Relaxed surfaces of SnTe (Pnma)

Miller indices refer to the conventional cell with roughly a = 12.1 Å, b = 4.4 Å, c = 4.6 Å. A slab's termination, or an adsorbate's site, needn't be the most stable one. Unless it was free, the lattice is the bulk crystal's, which may come from another functional.

A (211) slab (16 Sn and 16 Te atoms), relaxed in r2SCAN+rVV10 with the first 12 atoms held:
32
Lattice="6.4926 0 0 -0.451 13.8616 0 0 0 25.4742" pbc="T T F"
Sn 4.132 4.209 11.013
Te 6.227 0.458 11.24
Te 1.167 4.325 11.371
Sn 3.262 0.573 11.598
Sn 0.886 7.027 12.502
Te 4.414 6.666 12.608
Te 6.002 10.465 12.866
Sn 3.037 10.104 12.972
Sn 1.112 2.696 13.876
Te 2.755 12.806 14.104
Te 4.639 2.812 14.234
Sn -0.21 12.922 14.461
Te 5.755 13.341 7.178
Sn 2.787 13.263 7.439
Te 4.375 5.824 8.502
Te 2.941 2 8.595
Sn 0.802 5.465 8.589
Sn 0.005 1.937 8.686
Te 1.151 8.136 9.705
Sn 6.026 11.791 9.761
Sn 4.105 8.259 10.079
Te 2.544 11.909 10.082
Te 1.379 5.222 15.393
Sn -0.182 8.872 15.395
Sn 4.389 5.34 15.713
Te 2.772 8.995 15.769
Sn 4.369 1.332 16.788
Te 1.433 1.269 16.879
Sn 3.121 11.665 16.886
Te 6.04 11.307 16.973
Sn 1.136 3.868 18.035
Te 4.661 3.79 18.296

A (001) slab (12 Sn and 12 Te atoms), relaxed in r2SCAN+rVV10:
24
Lattice="4.4286 0 0 0 12.2553 0 0 0 30.0215" pbc="T T F"
Sn 1.107 11.469 7.569
Te 1.107 1.814 8.892
Te 3.321 10.403 9.206
Sn 3.321 7.381 9.595
Sn 3.321 1.389 10.825
Te 3.321 4.31 11.307
Te 1.107 7.812 11.495
Sn 1.107 10.797 11.909
Sn 1.107 4.614 13.27
Te 1.107 1.695 13.738
Te 3.321 10.435 13.863
Sn 3.321 7.518 14.335
Sn 3.321 1.39 15.686
Te 3.321 4.308 16.158
Te 1.107 7.822 16.283
Sn 1.107 10.742 16.751
Sn 1.107 4.67 18.112
Te 1.107 1.685 18.527
Te 3.321 10.437 18.715
Sn 3.321 7.517 19.196
Sn 3.321 1.253 20.427
Te 3.321 4.275 20.815
Te 1.107 7.942 21.129
Sn 1.107 5.341 22.453

A (322) slab (28 Sn and 28 Te atoms), relaxed in r2SCAN+rVV10 with the first 20 atoms held:
56
Lattice="6.4926 0 0 2.5698 26.3659 0 0 0 24.9726" pbc="T T F"
Sn 4.132 5.085 10.493
Te 1.167 5.239 10.836
Te 6.227 1.381 11.126
Sn 3.262 1.535 11.469
Sn 0.886 8.048 11.667
Te 6.002 11.505 11.656
Te 4.414 7.701 11.811
Sn 3.037 11.158 11.8
Sn 7.153 17.672 11.998
Te 4.188 17.825 12.341
Te 2.755 13.967 12.632
Sn 6.283 14.121 12.975
Sn 3.907 20.634 13.172
Te 2.53 24.092 13.161
Te 7.434 20.287 13.317
Sn 6.058 23.745 13.306
Sn 1.112 3.892 13.503
Te 4.639 4.046 13.846
Te 3.206 0.187 14.137
Sn 0.241 0.341 14.48
Te 8.776 26.329 7.199
Sn 5.807 26.274 7.458
Te 4.383 6.383 7.81
Sn 0.813 6.081 7.955
Te 2.941 2.616 8.33
Sn 6.498 2.573 8.426
Te 1.173 8.859 8.775
Sn 6.364 12.514 8.823
Te 2.778 12.563 8.794
Sn 4.13 8.977 9.103
Te 7.389 19.041 9.311
Sn 3.814 18.661 9.449
Sn 3.125 15.186 9.84
Te 6.016 15.197 9.766
Sn 2.553 25.072 9.934
Te 4.152 21.438 10.225
Te 5.56 25.222 10.233
Sn 7.067 21.62 10.575
Sn 6.369 10.173 14.397
Te 1.384 6.571 14.74
Te 2.792 10.355 14.748
Sn 4.391 6.721 15.039
Sn 3.818 16.606 15.132
Te 7.42 16.596 15.206
Sn 3.13 13.131 15.523
Te 6.047 12.751 15.661
Sn 2.813 22.815 15.869
Sn 7.072 19.278 16.15
Te 4.166 19.229 16.179
Te 5.77 22.933 16.197
Sn 4.368 2.854 16.546
Te 1.433 2.81 16.643
Sn 6.13 25.711 17.017
Te 2.561 25.409 17.163
Sn 1.137 5.518 17.515
Te 4.661 5.463 17.774

A (331) slab (32 Sn and 32 Te atoms), relaxed in r2SCAN+rVV10 with the first 24 atoms held:
64
Lattice="13.031 0 0 -1.5051 14.8397 0 0 0 24.893" pbc="T T F"
Sn 7.509 12.608 10.845
Te 8.008 4.794 10.865
Te 0.74 12.111 10.895
Sn 5.265 0.328 11.138
Sn 1.746 4.348 11.09
Te 4.765 7.404 11.333
Sn 11.027 6.907 11.383
Te 10.528 14.722 11.363
Te 8.008 0.237 12.197
Te 0.74 7.555 12.227
Sn 7.509 8.052 12.177
Sn 0.241 14.631 12.423
Sn 3.759 10.611 12.47
Sn 11.027 2.35 12.716
Te 4.765 2.847 12.666
Te 10.528 10.165 12.696
Sn 7.509 3.495 13.51
Te 6.503 10.52 13.53
Te 0.74 2.998 13.56
Sn 3.759 6.054 13.803
Sn 0.241 10.074 13.755
Te 10.528 5.608 14.028
Sn 9.522 12.633 14.048
Te 3.26 13.13 13.999
Te 6.327 6.115 7.319
Te -0.939 13.401 7.372
Sn 5.171 13.741 7.617
Sn -0.489 6.104 7.713
Te 8.021 13.877 8.204
Te 2.304 6.207 8.401
Te 6.252 1.633 8.644
Sn 8.88 6.602 8.593
Sn 5.258 8.597 8.604
Te 12.012 8.888 8.62
Sn 12.609 1.029 8.693
Sn 1.603 13.847 8.675
Te 2.303 1.759 9.514
Te 7.999 9.242 9.465
Sn 8.98 1.628 9.733
Sn 1.703 8.767 9.688
Sn 11.141 11.7 9.656
Sn 5.299 4.777 9.762
Te 4.81 11.896 9.931
Te 12.009 4.398 10.095
Te 6.527 6.004 14.798
Te -0.81 13.345 14.962
Sn 0.206 5.625 15.131
Sn 3.803 1.634 15.205
Sn 9.557 8.774 15.16
Sn 5.891 13.542 15.237
Te 10.537 1.16 15.428
Te 3.203 8.643 15.379
Te -0.747 8.769 16.249
Sn 5.928 9.373 16.2
Sn 2.398 11.395 16.218
Te 6.524 1.514 16.273
Sn 0.247 1.805 16.289
Sn 9.657 3.8 16.3
Te 3.202 4.195 16.492
Te 9.01 11.365 16.689
Sn 5.995 4.298 17.18
Sn 11.861 11.5 17.276
Te 4.939 11.841 17.521
Te 12.21 4.287 17.574

A (111) slab (16 Sn and 16 Te atoms), relaxed in r2SCAN+rVV10 with the first 16 atoms held:
32
Lattice="6.4926 0 0 3.0208 12.676 0 0 0 25.0645" pbc="T T F"
Sn 4.132 5.974 10.271
Te 7.66 6.168 10.593
Te 6.002 12.487 10.664
Sn 3.037 12.16 10.848
Sn 7.379 9.055 11.085
Te 6.227 2.371 11.34
Te 4.414 8.728 11.27
Sn 3.262 2.565 11.663
Sn 7.604 5.147 13.402
Te 4.639 5.341 13.724
Te 2.981 11.66 13.795
Sn 6.508 11.332 13.979
Sn 4.358 8.228 14.216
Te 7.885 7.901 14.401
Te 3.206 1.544 14.471
Sn 6.734 1.737 14.794
Te 4.362 6.98 7.459
Sn 7.283 6.629 7.635
Te 6.191 0.494 7.683
Sn 3.262 0.46 7.783
Te 7.631 9.508 8.133
Te 2.935 3.263 8.435
Sn 4.066 9.719 8.394
Sn 6.496 3.21 8.509
Te 1.438 4.449 16.63
Sn 4.37 4.502 16.555
Sn 3.328 10.669 16.671
Te 6.256 10.88 16.931
Sn 7.604 7.252 17.282
Sn 3.583 1.083 17.43
Te 4.676 7.218 17.381
Te 6.505 0.732 17.606

A (011) slab (16 Sn and 16 Te atoms), relaxed in r2SCAN+rVV10 with the first 12 atoms held:
32
Lattice="6.4926 0 0 0 12.2553 0 0 0 26.2118" pbc="T T F"
Te 1.167 7.868 10.641
Te 4.414 10.515 10.641
Te 2.981 1.74 12.333
Te 6.227 4.388 12.333
Sn 0.016 1.47 12.595
Sn 3.262 4.657 12.595
Sn 1.112 7.598 13.617
Sn 4.358 10.785 13.617
Te 4.639 7.868 13.879
Te 1.393 10.515 13.879
Te 6.453 1.74 15.571
Te 3.206 4.388 15.571
Te 4.387 7.872 7.414
Te 1.141 10.511 7.414
Sn 0.834 7.623 7.659
Sn 4.08 10.76 7.659
Te 6.151 1.635 9.226
Te 2.905 4.492 9.226
Sn 3.235 1.639 9.393
Sn 6.482 4.489 9.393
Sn 4.159 7.5 10.361
Sn 0.913 10.883 10.361
Sn 3.461 1.372 15.851
Sn 0.214 4.756 15.851
Sn 4.385 7.767 16.819
Sn 1.138 10.616 16.819
Te 1.469 7.763 16.986
Te 4.716 10.62 16.986
Sn 0.294 1.495 18.553
Sn 3.54 4.633 18.553
Te 3.233 1.744 18.798
Te 6.479 4.384 18.798

A (122) slab (28 Sn and 28 Te atoms), relaxed in r2SCAN+rVV10 with the first 22 atoms held:
56
Lattice="6.4926 0 0 3.0208 24.7237 0 0 0 24.9892" pbc="T T F"
Sn 6.508 0.464 10.575
Te 6.227 3.391 10.697
Sn 4.132 18.979 10.786
Sn 3.262 3.624 10.993
Te 7.66 19.212 11.081
Sn 7.379 22.138 11.203
Te 4.414 21.837 11.428
Te 2.981 12.915 11.956
Sn 6.508 12.614 12.181
Te 6.227 15.541 12.303
Sn 1.112 6.405 12.391
Sn 3.262 15.773 12.598
Te 4.639 6.638 12.686
Sn 4.358 9.565 12.809
Te 1.393 9.263 13.033
Te 6.453 0.342 13.561
Sn 3.488 0.04 13.786
Te 3.206 2.967 13.908
Sn 7.604 18.555 13.996
Sn 6.734 3.199 14.203
Te 4.639 18.788 14.292
Sn 4.358 21.714 14.414
Te 6.208 1.02 7.366
Sn 3.274 1.014 7.535
Te 2.96 3.871 7.778
Sn 6.505 3.854 7.777
Te 4.385 19.605 7.865
Sn 7.311 19.325 8.083
Te 7.661 22.214 8.188
Sn 4.092 22.447 8.436
Te 6.238 13.264 8.864
Sn 3.338 13.213 8.957
Te 2.98 16.04 9.278
Sn 6.568 16.047 9.329
Te 1.366 7.102 9.424
Sn 4.289 6.817 9.608
Te 4.604 9.7 9.784
Sn 7.531 9.902 10.052
Te 2.998 0.72 10.52
Te 7.868 21.459 14.469
Sn 3.335 12.276 14.937
Te 6.262 12.479 15.205
Sn 6.578 15.362 15.381
Te 3.008 15.076 15.565
Te 1.394 6.139 15.712
Sn 4.299 6.131 15.66
Sn 7.528 8.965 16.032
Te 4.628 8.914 16.125
Sn 3.302 24.455 16.553
Te 6.226 24.688 16.801
Sn 3.555 2.853 16.906
Te 6.481 2.574 17.124
Sn 4.361 18.324 17.212
Te 7.907 18.308 17.211
Sn 7.592 21.165 17.454
Te 4.658 21.159 17.623

A (031) slab (32 Sn and 32 Te atoms), relaxed in r2SCAN+rVV10 with the first 24 atoms held:
64
Lattice="12.2553 0 0 0 14.9158 0 0 0 24.8207" pbc="T T F"
Sn 7.598 4.328 10.518
Sn 10.785 11.786 10.518
Te 10.515 3.961 10.633
Te 7.868 11.419 10.633
Te 4.388 1.593 11.369
Te 1.74 9.051 11.369
Sn 1.47 1.226 11.483
Sn 4.657 8.683 11.483
Sn 10.785 7.253 11.928
Sn 7.598 14.711 11.928
Te 7.868 6.886 12.042
Te 10.515 14.343 12.042
Te 1.74 4.517 12.779
Te 4.388 11.975 12.779
Sn 4.657 4.15 12.893
Sn 1.47 11.608 12.893
Sn 10.785 2.719 13.338
Sn 7.598 10.177 13.338
Te 7.868 2.352 13.452
Te 10.515 9.81 13.452
Te 4.388 7.441 14.188
Te 1.74 14.899 14.188
Sn 1.47 7.074 14.302
Sn 4.657 14.532 14.302
Te 4.355 0.206 7.104
Te 1.773 7.664 7.104
Sn 1.483 0.408 7.474
Sn 4.645 7.866 7.474
Te 7.869 5.518 7.806
Te 10.514 12.976 7.806
Sn 10.719 5.666 8.157
Sn 7.664 13.124 8.157
Te 1.725 3.169 8.525
Te 4.403 10.627 8.525
Sn 4.606 2.757 8.639
Sn 1.521 10.215 8.639
Te 7.842 0.971 9.188
Te 10.541 8.429 9.188
Sn 10.743 0.68 9.354
Sn 7.64 8.138 9.354
Sn 1.544 6.06 9.603
Sn 4.583 13.518 9.603
Te 4.437 6.146 9.922
Te 1.691 13.604 9.922
Te 10.564 5.256 14.899
Te 7.819 12.714 14.899
Sn 7.672 5.343 15.217
Sn 10.711 12.801 15.217
Sn 1.512 3.265 15.467
Sn 4.615 10.723 15.467
Te 4.413 2.974 15.633
Te 1.714 10.431 15.633
Sn 7.649 1.187 16.182
Sn 10.734 8.645 16.182
Te 10.531 0.776 16.296
Te 7.852 8.234 16.296
Sn 4.592 5.736 16.664
Sn 1.536 13.194 16.664
Te 1.742 5.884 17.015
Te 4.386 13.342 17.015
Sn 10.772 3.537 17.347
Sn 7.611 10.995 17.347
Te 7.901 3.739 17.716
Te 10.482 11.197 17.716

A (231) slab (32 Sn and 32 Te atoms), relaxed in r2SCAN+rVV10 with the first 24 atoms held:
64
Lattice="13.8689 0 0 -6.29 13.5247 0 0 0 25.1461" pbc="T T F"
Te 2.834 8.912 10.544
Sn 0.978 5.031 10.653
Te 8.319 3.238 11.137
Sn 5.28 10.454 11.086
Sn 10.511 6.24 11.312
Te 7.472 13.457 11.261
Sn 0.944 11.663 11.746
Te 4.459 4.668 11.917
Te -0.912 7.783 11.855
Sn 2.603 0.787 12.027
Sn 6.905 6.21 12.46
Te 3.654 12.518 12.511
Te 9.098 9.213 12.635
Sn 12.136 1.996 12.686
Sn 2.57 7.419 13.119
Te 0.714 3.539 13.229
Te 6.084 0.424 13.291
Sn -2.062 10.068 13.4
Sn 8.531 1.966 13.834
Te 5.279 8.274 13.885
Te 10.723 4.969 14.009
Sn 7.472 11.277 14.06
Sn 4.195 3.175 14.493
Te -3.951 12.819 14.602
Te -4.885 12.52 7.158
Sn -2.012 5.776 7.504
Te 5.966 3.87 7.776
Te 0.648 6.761 7.914
Sn 2.384 10.594 8.109
Sn 3.785 0.314 8.175
Te -3.276 8.322 8.43
Te 5.091 11.676 8.392
Sn -0.187 1.072 8.529
Sn 8.34 5.192 8.792
Te 2.215 2.703 9.078
Te 1.218 13.091 9.129
Sn 4.281 5.938 9.165
Sn -0.562 9.065 9.203
Sn -4.954 10.702 9.543
Te 6.742 7.449 9.723
Sn 10.175 0.49 9.937
Te -1.738 4.124 9.966
Sn 5.67 2.367 10.311
Te -2.521 12.026 10.511
Te 1.404 9.705 14.635
Sn -0.498 5.839 14.835
Te 6.911 4.082 15.18
Sn 8.866 7.716 15.209
Te 12.299 0.758 15.423
Sn 3.837 11.03 15.603
Sn -0.555 12.666 15.943
Sn 0.892 2.268 15.981
Te -2.335 8.64 16.017
Te 2.958 5.504 16.068
Sn 10.702 3.015 16.354
Sn 5.36 7.135 16.617
Te 2.159 13.409 16.716
Te 7.66 10.055 16.754
Sn 1.388 7.892 16.971
Sn -3.501 11.137 17.037
Te 4.524 1.445 17.232
Te -0.793 4.336 17.37
Sn 7.185 2.43 17.642
Te 3.768 9.211 17.988

A (311) slab (20 Sn and 20 Te atoms), relaxed in r2SCAN+rVV10 with the first 20 atoms held:
40
Lattice="6.4926 0 0 2.5698 15.6391 0 0 0 28.5568" pbc="T T F"
Te 8.797 14.528 11.323
Sn 5.832 14.577 11.696
Sn 4.132 2.619 11.786
Te 1.167 2.667 12.159
Te 2.53 10.442 12.216
Sn 6.058 10.068 12.254
Te 4.414 4.742 13.804
Sn 0.886 5.116 13.765
Te 5.776 12.517 13.86
Sn 2.811 12.565 14.233
Sn 1.112 0.607 14.323
Te 4.639 0.655 14.696
Sn 3.037 8.056 14.791
Te 6.002 8.43 14.753
Te 1.393 2.73 16.341
Sn 4.358 3.104 16.303
Te 2.755 10.505 16.398
Sn 6.283 10.553 16.771
Sn 7.153 14.235 16.861
Te 4.188 14.283 17.234
Te 8.782 14.336 7.186
Sn 5.822 14.195 7.412
Te 2.946 0.933 8.975
Sn 6.503 0.822 9.079
Sn 2.563 12.274 9.494
Sn 0.756 4.246 9.612
Te 4.335 4.696 9.645
Te 5.581 12.343 9.746
Te 1.105 6.699 11.209
Sn 4.014 6.83 11.599
Sn 6.402 6.342 16.958
Te 2.818 6.473 17.348
Te 4.834 0.829 18.811
Te 6.08 8.476 18.912
Sn 3.167 8.926 18.945
Sn 1.36 0.898 19.063
Sn 3.912 12.35 19.477
Te 7.469 12.239 19.582
Sn 7.163 14.616 21.145
Te 4.203 14.475 21.371

A (311) slab (28 Sn and 28 Te atoms), relaxed in r2SCAN+rVV10 with the first 20 atoms held:
56
Lattice="6.4926 0 0 2.5698 15.6391 0 0 0 33.6324" pbc="T T F"
Te 5.776 12.517 13.86
Sn 2.811 12.565 14.233
Sn 1.112 0.607 14.323
Te 4.639 0.655 14.696
Sn 3.037 8.056 14.791
Te 6.002 8.43 14.753
Te 1.393 2.73 16.341
Sn 4.358 3.104 16.303
Te 2.755 10.505 16.398
Sn 6.283 10.553 16.771
Sn 7.153 14.235 16.861
Te 4.188 14.283 17.234
Sn 6.508 6.044 17.329
Te 2.981 6.418 17.291
Sn 1.337 1.093 18.841
Te 4.865 0.719 18.879
Te 6.227 8.493 18.936
Sn 3.262 8.541 19.309
Sn 4.132 12.223 19.399
Te 7.66 12.271 19.772
Te 8.807 14.379 7.213
Sn 5.867 14.212 7.335
Te 2.941 0.978 8.882
Sn 6.504 0.827 9.142
Sn 0.796 4.297 9.621
Te 4.376 4.726 9.613
Sn 2.582 12.29 9.574
Te 5.627 12.313 9.62
Te 1.141 6.746 11.231
Te 8.858 14.546 11.41
Sn 4.173 2.46 11.535
Sn 5.816 14.525 11.518
Sn 4.062 6.839 11.62
Te 1.247 2.774 12.159
Sn 6.106 10.125 12.225
Te 2.553 10.444 12.252
Te 4.484 4.687 13.698
Sn 0.923 5.268 13.813
Sn 3.451 3.88 19.82
Te 6.382 4.461 19.934
Te 4.39 14.343 21.38
Sn 7.33 14.663 21.407
Te 3.127 6.374 21.473
Sn 6.804 2.309 22.013
Sn 6.693 6.688 22.097
Sn 7.62 10.262 22.114
Te 4.578 10.242 22.223
Te 3.232 2.402 22.402
Te 6.49 4.422 24.019
Sn 3.578 4.851 24.012
Te 7.809 12.475 24.012
Sn 4.361 12.497 24.058
Sn 4.362 8.321 24.491
Te 1.432 8.171 24.75
Sn 7.569 10.576 26.297
Te 4.629 10.408 26.42
